Relaxed structures from a DFT study of interstitial H near the interface of pseudomorphic Al0.25Ga0.75N on GaN(0001)

They can include metastable forms and reference structures, such as a clean host or a free molecule. Learned potentials proposed many of the starting structures, and made any amorphous part.

A periodic cell (Al20Ga140HN160, net moment 1 μB), relaxed in r2SCAN:
321
Lattice="12.7344 0 0 0 11.0283 0 0 0 25.7721" pbc="T T T"
N 3.182 1.839 0.666
N 6.366 1.841 0.711
N 9.549 1.839 0.666
N 12.733 1.841 0.712
N 1.589 4.595 0.712
N 4.776 4.595 0.711
N 7.956 4.595 0.711
N 11.143 4.595 0.712
N 3.182 7.355 0.712
N 6.366 7.353 0.665
N 9.549 7.355 0.711
N 12.733 7.353 0.667
N 1.592 10.109 0.712
N 4.773 10.109 0.711
N 7.959 10.109 0.711
N 11.139 10.109 0.711
Ga 1.596 0.923 1.337
Ga 4.769 0.923 1.337
Ga 7.962 0.923 1.336
Ga 11.136 0.923 1.337
Ga 3.182 3.671 1.337
Ga 6.365 3.677 1.348
Ga 9.549 3.671 1.337
Ga 12.733 3.677 1.349
Ga 1.585 6.437 1.337
Ga 4.779 6.437 1.337
Ga 7.952 6.437 1.336
Ga 11.146 6.437 1.337
Ga 3.182 9.191 1.349
Ga 6.365 9.185 1.337
Ga 9.549 9.191 1.348
Ga 12.733 9.185 1.336
N 1.591 0.922 3.292
N 4.771 0.922 3.291
N 7.957 0.921 3.29
N 11.138 0.922 3.291
N 3.181 3.676 3.291
N 6.364 3.677 3.298
N 9.547 3.676 3.291
N 12.731 3.678 3.3
N 1.588 6.436 3.291
N 4.775 6.436 3.29
N 7.954 6.436 3.29
N 11.141 6.436 3.291
N 3.181 9.192 3.298
N 6.364 9.19 3.291
N 9.547 9.192 3.297
N 12.732 9.19 3.29
Ga 3.181 1.84 3.93
Ga 6.364 1.839 3.927
Ga 9.547 1.839 3.929
Ga 12.731 1.839 3.927
Ga 1.59 4.597 3.928
Ga 4.772 4.598 3.927
Ga 7.955 4.598 3.926
Ga 11.138 4.597 3.927
Ga 3.182 7.353 3.927
Ga 6.364 7.354 3.931
Ga 9.546 7.353 3.926
Ga 12.732 7.355 3.929
Ga 1.588 10.111 3.927
Ga 4.773 10.112 3.928
Ga 7.954 10.111 3.927
Ga 11.14 10.111 3.926
N 3.18 1.84 5.884
N 6.362 1.84 5.883
N 9.544 1.839 5.882
N 12.73 1.84 5.885
N 1.588 4.598 5.885
N 4.771 4.598 5.883
N 7.952 4.598 5.881
N 11.137 4.598 5.884
N 3.181 7.355 5.882
N 6.362 7.355 5.885
N 9.544 7.355 5.881
N 12.731 7.356 5.883
N 1.588 10.112 5.883
N 4.772 10.112 5.883
N 7.953 10.112 5.883
N 11.138 10.111 5.881
Ga 1.589 0.92 6.515
Ga 4.771 0.921 6.519
Ga 7.952 0.92 6.517
Ga 11.136 0.919 6.513
Ga 3.181 3.678 6.515
Ga 6.361 3.678 6.517
Ga 9.542 3.677 6.51
Ga 12.73 3.679 6.514
Ga 1.589 6.439 6.513
Ga 4.771 6.436 6.518
Ga 7.954 6.436 6.516
Ga 11.137 6.44 6.51
Ga 3.18 9.193 6.518
Ga 6.362 9.193 6.518
Ga 9.545 9.193 6.516
Ga 12.73 9.194 6.516
N 1.589 0.92 8.474
N 4.769 0.923 8.476
N 7.951 0.921 8.474
N 11.133 0.919 8.47
N 3.181 3.678 8.474
N 6.36 3.678 8.477
N 9.538 3.676 8.468
N 12.727 3.681 8.482
N 1.589 6.441 8.471
N 4.771 6.436 8.475
N 7.953 6.436 8.474
N 11.136 6.444 8.468
N 3.18 9.194 8.478
N 6.362 9.193 8.475
N 9.544 9.194 8.476
N 12.73 9.195 8.474
Ga 3.179 1.841 9.108
Ga 6.36 1.839 9.109
Ga 9.542 1.838 9.101
Ga 12.727 1.829 9.09
Ga 1.596 4.606 9.09
Ga 4.77 4.6 9.108
Ga 7.95 4.599 9.105
Ga 11.12 4.607 9.075
Ga 3.182 7.356 9.108
Ga 6.362 7.356 9.107
Ga 9.542 7.357 9.105
Ga 12.731 7.358 9.101
Ga 1.587 10.111 9.107
Ga 4.773 10.114 9.11
Ga 7.951 10.113 9.109
Ga 11.137 10.11 9.106
N 11.103 4.617 11.047
N 3.173 1.844 11.071
N 6.359 1.838 11.07
N 9.543 1.838 11.062
N 12.721 1.838 11.06
N 1.585 4.606 11.06
N 4.766 4.601 11.071
N 7.951 4.599 11.068
N 3.181 7.355 11.07
N 6.363 7.355 11.065
N 9.543 7.354 11.067
N 12.731 7.357 11.062
N 1.583 10.115 11.071
N 4.774 10.116 11.07
N 7.951 10.113 11.069
N 11.139 10.112 11.068
Ga 12.689 3.702 11.544
Ga 1.585 0.918 11.699
Ga 4.767 0.923 11.707
Ga 7.95 0.919 11.704
Ga 11.129 0.917 11.697
Ga 3.182 3.683 11.7
Ga 6.359 3.676 11.692
Ga 9.531 3.671 11.69
Ga 1.589 6.445 11.698
Ga 4.775 6.44 11.706
Ga 7.951 6.436 11.702
Ga 11.137 6.451 11.691
Ga 3.182 9.196 11.692
Ga 6.362 9.191 11.706
Ga 9.542 9.193 11.69
Ga 12.729 9.193 11.704
H 0.971 3.113 13.27
N 0.123 3.606 13.593
N 6.375 3.672 13.643
N 3.188 9.202 13.643
N 9.546 9.176 13.643
N 1.606 0.946 13.678
N 4.737 0.944 13.672
N 7.985 0.934 13.669
N 11.087 0.914 13.668
N 9.575 3.629 13.661
N 3.174 3.651 13.678
N 7.933 6.444 13.668
N 11.195 6.434 13.661
N 1.572 6.483 13.668
N 4.811 6.452 13.671
N 6.366 9.154 13.67
N 12.732 9.156 13.67
Al 3.185 1.839 14.288
Ga 6.364 1.836 14.288
Al 9.538 1.824 14.278
Ga 4.793 4.597 14.288
Ga 7.957 4.593 14.286
Ga 11.091 4.623 14.301
Ga 9.547 7.347 14.286
Al 0.007 7.364 14.279
Ga 3.206 7.377 14.291
Al 6.372 7.353 14.274
Ga 1.598 10.101 14.289
Ga 4.78 10.116 14.289
Ga 7.956 10.104 14.287
Ga 11.128 10.082 14.291
Ga 12.681 1.711 14.363
Ga 1.679 4.704 14.363
N 3.183 1.839 16.177
N 9.552 1.832 16.169
N 6.369 1.872 16.245
N 4.813 4.576 16.245
N 7.939 4.572 16.24
N 11.196 4.564 16.223
N 6.373 7.349 16.167
N 0.006 7.352 16.17
N 3.189 7.39 16.247
N 9.559 7.379 16.241
N 1.625 10.09 16.246
N 4.747 10.092 16.245
N 7.993 10.086 16.244
N 11.111 10.086 16.247
N 12.729 1.862 16.273
N 1.57 4.587 16.273
Al 6.374 3.673 16.848
Al 9.55 9.183 16.849
Ga 1.61 0.913 16.869
Ga 4.774 0.92 16.855
Ga 7.962 0.916 16.853
Ga 11.12 0.908 16.876
Al 0.012 3.67 16.858
Ga 3.201 3.664 16.868
Ga 9.553 3.658 16.853
Ga 4.789 6.437 16.854
Ga 7.957 6.433 16.851
Ga 11.159 6.438 16.854
Ga 1.593 6.457 16.876
Ga 0.002 9.184 16.857
Al 3.19 9.192 16.851
Ga 6.37 9.18 16.851
N 0.004 3.674 18.739
N 6.372 3.675 18.736
N 3.186 9.19 18.739
N 9.553 9.185 18.737
N 1.628 0.936 18.815
N 4.745 0.937 18.809
N 7.995 0.936 18.806
N 11.109 0.933 18.819
N 3.188 3.636 18.815
N 9.558 3.636 18.803
N 7.929 6.449 18.805
N 11.181 6.446 18.803
N 1.563 6.455 18.819
N 4.812 6.451 18.807
N 0.002 9.15 18.809
N 6.37 9.15 18.806
Ga 0.002 1.841 19.422
Al 3.188 1.836 19.42
Ga 6.37 1.843 19.416
Al 9.55 1.836 19.418
Ga 1.591 4.591 19.421
Ga 4.788 4.592 19.418
Ga 7.957 4.59 19.414
Ga 11.152 4.589 19.42
Al 0.002 7.352 19.419
Ga 3.191 7.361 19.421
Al 6.371 7.351 19.413
Ga 9.553 7.355 19.415
Ga 1.601 10.102 19.421
Ga 4.773 10.105 19.416
Ga 7.967 10.103 19.415
Ga 11.137 10.099 19.422
N 3.185 1.837 21.303
N 9.551 1.838 21.301
N 0 7.351 21.302
N 6.37 7.351 21.298
N 0.001 1.875 21.372
N 6.369 1.875 21.369
N 1.56 4.575 21.372
N 4.811 4.576 21.371
N 7.929 4.574 21.368
N 11.177 4.575 21.37
N 3.186 7.39 21.373
N 9.553 7.388 21.368
N 1.626 10.089 21.373
N 4.744 10.089 21.37
N 7.994 10.089 21.369
N 11.11 10.088 21.373
Ga 1.6 0.922 21.979
Ga 4.771 0.922 21.978
Ga 7.966 0.921 21.977
Ga 11.136 0.922 21.978
Al 0.002 3.675 21.98
Ga 3.186 3.668 21.979
Al 6.369 3.675 21.977
Ga 9.552 3.668 21.978
Ga 1.587 6.437 21.978
Ga 4.785 6.437 21.978
Ga 7.954 6.436 21.976
Ga 11.15 6.436 21.979
Ga 0.001 9.181 21.98
Al 3.186 9.19 21.979
Ga 6.369 9.181 21.976
Al 9.551 9.188 21.977
N 1.627 0.939 23.931
N 4.741 0.939 23.93
N 7.994 0.939 23.929
N 11.107 0.939 23.93
N 3.184 3.636 23.93
N 9.551 3.636 23.93
N 0 3.676 23.868
N 6.368 3.676 23.866
N 1.557 6.453 23.93
N 4.811 6.453 23.93
N 7.924 6.453 23.928
N 11.177 6.453 23.93
N 0 9.15 23.931
N 6.367 9.149 23.929
N 3.184 9.19 23.868
N 9.55 9.189 23.866
Ga 0 1.842 24.535
Al 3.184 1.838 24.543
Ga 6.367 1.843 24.534
Al 9.55 1.838 24.543
Ga 1.588 4.593 24.535
Ga 4.78 4.593 24.534
Ga 7.955 4.593 24.534
Ga 11.146 4.593 24.535
Al 0 7.352 24.543
Ga 3.184 7.357 24.535
Al 6.367 7.352 24.542
Ga 9.55 7.356 24.534
Ga 1.596 10.107 24.535
Ga 4.772 10.107 24.534
Ga 7.963 10.107 24.534
Ga 11.138 10.107 24.534

A periodic cell (Al20Ga140HN160, net moment 1 μB), relaxed in r2SCAN:
321
Lattice="12.7344 0 0 0 11.0283 0 0 0 25.7721" pbc="T T T"
N -0.001 1.84 0.713
N 3.183 1.838 0.666
N 6.366 1.84 0.711
N 9.55 1.838 0.666
N 1.589 4.594 0.712
N 4.776 4.594 0.712
N 7.956 4.594 0.712
N 11.143 4.594 0.712
N -0.001 7.352 0.666
N 3.183 7.354 0.712
N 6.366 7.352 0.666
N 9.55 7.354 0.712
N 1.592 10.108 0.712
N 4.773 10.108 0.711
N 7.96 10.108 0.711
N 11.14 10.108 0.712
Ga 1.596 0.922 1.337
Ga 4.769 0.921 1.336
Ga 7.963 0.921 1.336
Ga 11.136 0.922 1.337
Ga -0.001 3.676 1.349
Ga 3.183 3.67 1.337
Ga 6.366 3.676 1.348
Ga 9.55 3.67 1.337
Ga 1.586 6.436 1.337
Ga 4.78 6.436 1.337
Ga 7.953 6.436 1.337
Ga 11.146 6.436 1.337
Ga -0.001 9.184 1.336
Ga 3.183 9.19 1.348
Ga 6.366 9.184 1.337
Ga 9.549 9.19 1.348
N 1.593 0.918 3.292
N 4.773 0.918 3.29
N 7.959 0.918 3.29
N 11.14 0.918 3.292
N -0.001 3.674 3.3
N 3.183 3.672 3.291
N 6.366 3.674 3.298
N 9.55 3.672 3.291
N 1.589 6.432 3.292
N 4.777 6.433 3.29
N 7.956 6.433 3.29
N 11.143 6.432 3.292
N -0.001 9.186 3.29
N 3.183 9.188 3.298
N 6.366 9.186 3.291
N 9.549 9.188 3.298
Ga -0.001 1.835 3.927
Ga 3.184 1.836 3.929
Ga 6.366 1.835 3.927
Ga 9.549 1.836 3.929
Ga 1.592 4.594 3.928
Ga 4.774 4.594 3.926
Ga 7.958 4.594 3.926
Ga 11.14 4.594 3.928
Ga 3.183 7.349 3.927
Ga 9.549 7.349 3.927
Ga -0.001 7.35 3.93
Ga 6.366 7.35 3.931
Ga 1.59 10.106 3.926
Ga 4.776 10.107 3.927
Ga 7.957 10.107 3.927
Ga 11.142 10.106 3.926
N -0.001 1.833 5.885
N 3.184 1.834 5.883
N 6.366 1.835 5.882
N 9.548 1.834 5.883
N 1.591 4.592 5.885
N 4.775 4.593 5.882
N 7.957 4.593 5.882
N 11.141 4.592 5.885
N -0.001 7.349 5.884
N 3.183 7.348 5.883
N 6.366 7.349 5.885
N 9.549 7.348 5.883
N 1.591 10.103 5.882
N 4.775 10.106 5.883
N 7.957 10.106 5.883
N 11.141 10.103 5.882
Ga 1.594 0.912 6.511
Ga 4.776 0.914 6.517
Ga 7.956 0.914 6.517
Ga 11.138 0.912 6.511
Ga -0.001 3.672 6.514
Ga 3.185 3.672 6.513
Ga 6.366 3.672 6.517
Ga 9.546 3.672 6.513
Ga 1.592 6.431 6.515
Ga 4.775 6.429 6.517
Ga 7.957 6.429 6.517
Ga 11.14 6.431 6.515
Ga -0.001 9.186 6.517
Ga 3.184 9.186 6.517
Ga 6.366 9.187 6.518
Ga 9.548 9.186 6.517
N 1.597 0.908 8.469
N 4.776 0.914 8.474
N 7.957 0.914 8.474
N 11.136 0.908 8.469
N -0.001 3.668 8.482
N 3.188 3.67 8.47
N 6.366 3.671 8.477
N 9.545 3.67 8.471
N 1.592 6.431 8.474
N 4.775 6.428 8.475
N 7.957 6.428 8.475
N 11.141 6.431 8.474
N -0.001 9.184 8.476
N 3.185 9.184 8.477
N 6.366 9.186 8.474
N 9.548 9.184 8.477
Ga -0.001 1.813 9.076
Ga 3.187 1.832 9.102
Ga 6.366 1.832 9.108
Ga 9.546 1.832 9.102
Ga 1.603 4.595 9.09
Ga 4.776 4.592 9.107
Ga 7.956 4.593 9.107
Ga 11.13 4.594 9.09
Ga -0.001 7.346 9.107
Ga 3.186 7.347 9.108
Ga 6.366 7.349 9.107
Ga 9.546 7.347 9.108
Ga 1.592 10.1 9.106
Ga 4.777 10.105 9.108
Ga 7.955 10.105 9.108
Ga 11.14 10.1 9.106
N 12.733 1.793 11.047
N 3.184 1.834 11.062
N 6.366 1.832 11.069
N 9.547 1.834 11.062
N 1.597 4.586 11.06
N 4.772 4.594 11.069
N 7.959 4.594 11.069
N 11.135 4.586 11.06
N 3.184 7.343 11.071
N 6.366 7.349 11.065
N 9.548 7.343 11.071
N 12.733 7.342 11.07
N 1.589 10.101 11.069
N 4.777 10.106 11.069
N 7.955 10.106 11.069
N 11.142 10.1 11.069
Ga -0.001 3.625 11.543
Ga 1.604 0.906 11.691
Ga 4.776 0.914 11.704
Ga 7.955 0.914 11.704
Ga 11.128 0.906 11.691
Ga 3.19 3.668 11.698
Ga 6.366 3.671 11.691
Ga 9.542 3.668 11.698
Ga 1.596 6.43 11.699
Ga 4.779 6.431 11.706
Ga 7.953 6.431 11.706
Ga 11.136 6.43 11.699
Ga -0.001 9.182 11.704
Ga 3.186 9.185 11.692
Ga 6.366 9.185 11.706
Ga 9.545 9.185 11.692
H 12.733 4.798 13.265
N 6.367 3.672 13.642
N -0.001 3.82 13.594
N 3.181 9.199 13.644
N 9.552 9.199 13.644
N 4.745 0.935 13.668
N 7.988 0.935 13.668
N 1.618 0.962 13.661
N 11.115 0.962 13.661
N 3.21 3.633 13.668
N 9.523 3.633 13.668
N 1.562 6.439 13.678
N 11.171 6.439 13.677
N 4.806 6.454 13.671
N 7.927 6.454 13.672
N -0.001 9.156 13.671
N 6.367 9.155 13.669
Ga -0.001 1.778 14.301
Al 3.198 1.836 14.279
Ga 6.366 1.836 14.288
Al 9.535 1.836 14.279
Ga 4.799 4.601 14.291
Ga 7.934 4.601 14.291
Al -0.001 7.357 14.287
Ga 3.191 7.367 14.288
Al 6.366 7.357 14.276
Ga 9.542 7.367 14.288
Ga 1.593 10.108 14.287
Ga 4.778 10.11 14.288
Ga 7.954 10.11 14.288
Ga 11.14 10.108 14.287
Ga 1.725 4.617 14.363
Ga 11.007 4.617 14.363
N 3.185 1.845 16.169
N 9.547 1.845 16.169
N 6.366 1.879 16.245
N 12.733 1.901 16.223
N 4.807 4.582 16.247
N 7.925 4.582 16.247
N -0.001 7.357 16.175
N 3.182 7.396 16.245
N 6.366 7.356 16.169
N 9.55 7.395 16.245
N 1.62 10.104 16.241
N 4.744 10.095 16.244
N 7.988 10.095 16.244
N 11.111 10.104 16.241
N 1.571 4.583 16.273
N 11.16 4.583 16.273
Al 3.184 9.199 16.848
Al 9.548 9.199 16.848
Ga 1.604 0.932 16.854
Ga 4.772 0.923 16.854
Ga 7.96 0.923 16.854
Ga 11.127 0.932 16.854
Ga 3.201 3.665 16.876
Al 6.366 3.679 16.852
Ga 9.531 3.665 16.876
Al 12.733 3.691 16.858
Ga 4.782 6.444 16.855
Ga 7.95 6.444 16.855
Ga 1.588 6.456 16.868
Ga 11.144 6.457 16.868
Ga 6.366 9.186 16.852
Ga 12.733 9.194 16.854
N -0.001 3.682 18.739
N 6.366 3.68 18.74
N 3.181 9.196 18.736
N 9.551 9.196 18.736
N 1.622 0.947 18.803
N 4.741 0.942 18.807
N 7.992 0.942 18.807
N 11.111 0.946 18.803
N 3.185 3.641 18.819
N 9.547 3.641 18.819
N 1.558 6.458 18.814
N 4.807 6.457 18.808
N 7.925 6.457 18.808
N 11.175 6.459 18.814
N -0.001 9.158 18.806
N 6.366 9.156 18.807
Al 3.184 1.84 19.419
Ga 6.366 1.849 19.417
Al 9.548 1.84 19.419
Ga -0.001 1.851 19.42
Ga 1.586 4.597 19.421
Ga 4.784 4.598 19.422
Ga 7.948 4.598 19.422
Ga 11.146 4.597 19.421
Al -0.001 7.36 19.419
Ga 3.185 7.366 19.419
Al 6.366 7.357 19.414
Ga 9.547 7.366 19.419
Ga 1.597 10.111 19.415
Ga 4.769 10.11 19.415
Ga 7.963 10.11 19.415
Ga 11.136 10.111 19.415
N 3.182 1.84 21.302
N 9.55 1.84 21.302
N -0.001 7.357 21.303
N 6.366 7.355 21.3
N -0.001 1.88 21.371
N 6.366 1.879 21.37
N 1.557 4.579 21.372
N 4.808 4.58 21.373
N 7.924 4.58 21.373
N 11.175 4.58 21.372
N 3.183 7.394 21.371
N 9.549 7.394 21.371
N 1.623 10.095 21.368
N 4.741 10.093 21.369
N 7.991 10.093 21.369
N 11.108 10.095 21.368
Ga 1.597 0.926 21.979
Ga 4.768 0.925 21.977
Ga 7.964 0.925 21.977
Ga 11.135 0.926 21.979
Ga 3.183 3.671 21.978
Al 6.366 3.679 21.98
Ga 9.549 3.671 21.978
Al 12.733 3.68 21.98
Ga 1.584 6.441 21.978
Ga 4.782 6.441 21.978
Ga 7.95 6.441 21.978
Ga 11.148 6.441 21.979
Ga -0.001 9.187 21.977
Al 3.182 9.194 21.977
Ga 6.366 9.185 21.976
Al 9.549 9.194 21.977
N 1.625 0.941 23.93
N 4.739 0.941 23.93
N 7.993 0.941 23.93
N 11.107 0.941 23.93
N 3.182 3.637 23.93
N 9.55 3.637 23.93
N -0.001 3.678 23.868
N 6.366 3.677 23.868
N 1.556 6.455 23.93
N 4.809 6.455 23.93
N 7.923 6.455 23.93
N 11.176 6.455 23.93
N -0.001 9.152 23.93
N 3.182 9.192 23.866
N 6.366 9.151 23.929
N 9.55 9.192 23.866
Ga -0.001 1.844 24.536
Al 3.183 1.839 24.543
Ga 6.366 1.844 24.534
Al 9.55 1.839 24.543
Ga 1.587 4.594 24.535
Ga 4.778 4.594 24.535
Ga 7.954 4.594 24.535
Ga 11.145 4.594 24.535
Al -0.001 7.354 24.543
Ga 3.183 7.359 24.534
Al 6.366 7.354 24.543
Ga 9.55 7.359 24.534
Ga 1.595 10.108 24.535
Ga 4.771 10.108 24.534
Ga 7.962 10.108 24.534
Ga 11.137 10.108 24.535

A periodic cell (Al20Ga140HN160, charge -1), relaxed in r2SCAN:
321
Lattice="12.7344 0 0 0 11.0283 0 0 0 25.7721" pbc="T T T"
N -0.001 1.841 0.708
N 3.184 1.839 0.663
N 6.367 1.841 0.709
N 9.55 1.839 0.663
N 1.59 4.595 0.707
N 4.777 4.595 0.708
N 7.957 4.595 0.708
N 11.143 4.595 0.707
N -0.001 7.353 0.661
N 3.183 7.355 0.708
N 6.367 7.354 0.664
N 9.55 7.355 0.708
N 1.593 10.11 0.708
N 4.774 10.11 0.709
N 7.96 10.11 0.709
N 11.14 10.11 0.708
Ga 1.596 0.923 1.332
Ga 4.77 0.923 1.334
Ga 7.963 0.923 1.334
Ga 11.137 0.923 1.332
Ga -0.001 3.677 1.344
Ga 3.183 3.672 1.332
Ga 6.366 3.677 1.345
Ga 9.55 3.672 1.332
Ga 1.586 6.437 1.332
Ga 4.78 6.437 1.333
Ga 7.953 6.437 1.333
Ga 11.147 6.437 1.332
Ga -0.001 9.185 1.331
Ga 3.183 9.191 1.344
Ga 6.366 9.186 1.334
Ga 9.55 9.191 1.344
N 1.593 0.922 3.287
N 4.773 0.922 3.288
N 7.959 0.922 3.288
N 11.14 0.922 3.287
N -0.001 3.677 3.294
N 3.183 3.675 3.287
N 6.366 3.677 3.295
N 9.55 3.675 3.287
N 1.59 6.435 3.286
N 4.777 6.435 3.287
N 7.956 6.435 3.287
N 11.143 6.435 3.286
N -0.001 9.189 3.285
N 3.184 9.192 3.294
N 6.366 9.19 3.288
N 9.549 9.192 3.294
Ga -0.001 1.838 3.927
Ga 3.183 1.839 3.931
Ga 6.367 1.839 3.93
Ga 9.55 1.839 3.931
Ga 1.592 4.596 3.926
Ga 4.774 4.596 3.927
Ga 7.959 4.596 3.927
Ga 11.141 4.596 3.926
Ga -0.001 7.354 3.928
Ga 3.183 7.353 3.926
Ga 6.367 7.354 3.93
Ga 9.55 7.353 3.926
Ga 1.59 10.111 3.925
Ga 4.776 10.112 3.928
Ga 7.957 10.112 3.928
Ga 11.143 10.111 3.925
N -0.001 1.836 5.879
N 3.184 1.839 5.881
N 6.367 1.84 5.883
N 9.55 1.839 5.881
N 1.592 4.595 5.877
N 4.776 4.596 5.878
N 7.958 4.596 5.878
N 11.141 4.595 5.877
N -0.001 7.354 5.878
N 3.185 7.354 5.878
N 6.367 7.355 5.88
N 9.549 7.354 5.878
N 1.591 10.11 5.876
N 4.776 10.113 5.88
N 7.957 10.113 5.88
N 11.142 10.11 5.876
Ga 1.592 0.918 6.522
Ga 4.775 0.921 6.526
Ga 7.958 0.921 6.526
Ga 11.141 0.918 6.522
Ga -0.001 3.676 6.518
Ga 3.184 3.677 6.521
Ga 6.367 3.678 6.526
Ga 9.549 3.677 6.521
Ga 1.592 6.434 6.517
Ga 4.776 6.433 6.519
Ga 7.957 6.433 6.519
Ga 11.141 6.434 6.517
Ga -0.001 9.193 6.519
Ga 3.183 9.194 6.52
Ga 6.367 9.193 6.523
Ga 9.55 9.194 6.52
N 1.595 0.916 8.47
N 4.775 0.923 8.476
N 7.958 0.923 8.476
N 11.138 0.916 8.47
N -0.001 3.673 8.467
N 3.185 3.676 8.468
N 6.367 3.679 8.479
N 9.548 3.676 8.468
N 1.594 6.435 8.463
N 4.779 6.431 8.466
N 7.954 6.431 8.466
N 11.139 6.435 8.463
N -0.001 9.193 8.466
N 3.184 9.197 8.469
N 6.367 9.193 8.473
N 9.549 9.197 8.469
Ga -0.001 1.83 9.108
Ga 3.181 1.841 9.121
Ga 6.367 1.841 9.121
Ga 9.553 1.841 9.121
Ga 1.593 4.596 9.108
Ga 4.771 4.596 9.122
Ga 7.962 4.596 9.122
Ga 11.14 4.596 9.108
Ga -0.001 7.354 9.104
Ga 3.189 7.356 9.102
Ga 6.367 7.354 9.114
Ga 9.544 7.356 9.102
Ga 1.588 10.107 9.122
Ga 4.776 10.114 9.118
Ga 7.958 10.114 9.118
Ga 11.146 10.107 9.122
N 0 1.816 11.048
N 1.593 4.596 11.049
N 11.14 4.597 11.049
N 0 7.347 11.041
N 3.202 7.361 11.041
N 9.532 7.361 11.041
N 3.179 1.842 11.069
N 6.367 1.842 11.072
N 9.555 1.842 11.069
N 4.768 4.597 11.073
N 7.966 4.597 11.073
N 6.367 7.358 11.06
N 1.585 10.101 11.073
N 4.779 10.12 11.069
N 7.955 10.12 11.069
N 11.149 10.101 11.073
Ga 1.59 0.911 11.716
Ga 4.771 0.929 11.717
Ga 7.963 0.929 11.716
Ga 11.144 0.911 11.716
Ga -0.001 3.661 11.676
Ga 3.168 3.683 11.736
Ga 6.367 3.683 11.708
Ga 9.566 3.683 11.736
Ga 1.606 6.443 11.681
Ga 4.777 6.438 11.711
Ga 7.956 6.438 11.711
Ga 11.128 6.443 11.681
Ga 0 9.162 11.74
Ga 3.185 9.191 11.7
Ga 6.367 9.194 11.713
Ga 9.548 9.191 11.7
N -0.001 3.597 13.586
N 1.646 6.495 13.595
N 11.088 6.496 13.595
N 3.198 9.205 13.645
N 9.535 9.205 13.645
N 1.627 0.91 13.673
N 11.107 0.91 13.673
N 4.744 0.952 13.674
N 7.99 0.952 13.674
N 3.155 3.655 13.687
N 6.367 3.687 13.652
N 9.579 3.655 13.687
N 4.822 6.454 13.666
N 7.912 6.454 13.666
N -0.001 9.092 13.694
N 6.367 9.164 13.671
Ga 0 1.814 14.274
Al 3.17 1.852 14.275
Ga 6.367 1.852 14.288
Al 9.564 1.852 14.275
Ga 4.756 4.596 14.285
Ga 7.978 4.596 14.285
Ga 1.49 4.66 14.316
Ga 11.243 4.66 14.316
Al 0 7.192 14.32
Ga 3.205 7.365 14.272
Al 6.367 7.356 14.274
Ga 9.529 7.365 14.272
Ga 1.579 10.077 14.288
Ga 4.775 10.124 14.287
Ga 7.958 10.125 14.287
Ga 11.154 10.077 14.288
H -0.001 5.547 14.925
N 3.19 1.836 16.173
N 9.543 1.836 16.173
N 0 1.879 16.242
N 6.367 1.876 16.249
N 4.812 4.581 16.247
N 7.921 4.58 16.247
N 0 7.405 16.233
N 3.183 7.391 16.241
N 6.367 7.355 16.171
N 9.551 7.391 16.241
N 4.746 10.092 16.247
N 7.988 10.092 16.247
N 1.597 4.558 16.298
N 11.136 4.558 16.298
N 1.627 10.102 16.251
N 11.107 10.102 16.251
Ga 1.599 0.931 16.842
Ga 4.769 0.922 16.846
Ga 7.964 0.922 16.846
Ga 11.134 0.931 16.842
Al -0.001 3.685 16.849
Al 6.367 3.681 16.841
Ga 4.777 6.438 16.842
Ga 7.956 6.438 16.842
Al 3.18 9.191 16.84
Ga 6.367 9.184 16.844
Al 9.553 9.191 16.84
Ga 3.198 3.665 16.857
Ga 9.535 3.665 16.857
Ga 1.577 6.434 16.85
Ga 11.156 6.435 16.85
Ga -0.001 9.209 16.863
N -0.001 3.676 18.748
N 6.366 3.678 18.739
N 3.183 9.193 18.738
N 9.55 9.193 18.738
N 1.627 0.944 18.809
N 4.743 0.938 18.809
N 7.99 0.938 18.809
N 11.107 0.943 18.809
N 3.194 3.635 18.824
N 9.539 3.635 18.824
N 1.561 6.456 18.819
N 4.808 6.454 18.807
N 7.925 6.454 18.807
N 11.172 6.456 18.819
N -0.001 9.169 18.828
N 6.367 9.153 18.807
Ga -0.001 1.846 19.408
Al 3.186 1.839 19.411
Ga 6.367 1.847 19.406
Al 9.548 1.839 19.411
Ga 1.59 4.592 19.403
Ga 4.783 4.594 19.41
Ga 7.95 4.594 19.41
Ga 11.143 4.592 19.403
Al 0 7.359 19.404
Ga 3.183 7.361 19.407
Al 6.367 7.353 19.404
Ga 9.55 7.361 19.407
Ga 1.599 10.113 19.411
Ga 4.77 10.106 19.406
Ga 7.963 10.107 19.406
Ga 11.134 10.113 19.411
N 3.184 1.838 21.303
N 9.549 1.838 21.303
N 0 7.355 21.3
N 6.367 7.354 21.298
N -0.001 1.876 21.371
N 6.367 1.878 21.369
N 1.559 4.577 21.37
N 4.81 4.579 21.373
N 7.923 4.579 21.373
N 11.174 4.577 21.37
N 3.185 7.393 21.371
N 9.548 7.393 21.371
N 1.627 10.094 21.374
N 4.743 10.091 21.369
N 7.99 10.091 21.369
N 11.106 10.093 21.374
Ga 1.598 0.925 21.971
Ga 4.769 0.923 21.969
Ga 7.964 0.923 21.969
Ga 11.136 0.924 21.971
Al -0.001 3.678 21.967
Ga 3.183 3.671 21.967
Al 6.366 3.678 21.972
Ga 9.55 3.671 21.967
Ga 1.585 6.438 21.965
Ga 4.782 6.439 21.969
Ga 7.952 6.439 21.969
Ga 11.148 6.438 21.965
Ga -0.001 9.185 21.966
Al 3.184 9.192 21.971
Ga 6.367 9.184 21.967
Al 9.549 9.192 21.971
N 1.626 0.941 23.93
N 4.74 0.94 23.928
N 7.993 0.94 23.928
N 11.107 0.941 23.93
N 3.183 3.637 23.927
N 9.549 3.637 23.927
N -0.001 3.678 23.863
N 6.366 3.677 23.866
N 1.557 6.455 23.926
N 4.81 6.455 23.928
N 7.923 6.455 23.928
N 11.176 6.455 23.926
N -0.001 9.152 23.927
N 3.184 9.192 23.865
N 6.366 9.151 23.927
N 9.549 9.192 23.865
Ga -0.001 1.844 24.527
Al 3.183 1.84 24.536
Ga 6.367 1.843 24.528
Al 9.55 1.84 24.536
Ga 1.587 4.594 24.525
Ga 4.778 4.594 24.527
Ga 7.955 4.594 24.527
Ga 11.145 4.595 24.525
Al -0.001 7.354 24.534
Ga 3.183 7.357 24.526
Al 6.367 7.354 24.537
Ga 9.55 7.357 24.526
Ga 1.595 10.108 24.527
Ga 4.771 10.108 24.528
Ga 7.962 10.108 24.528
Ga 11.138 10.108 24.527
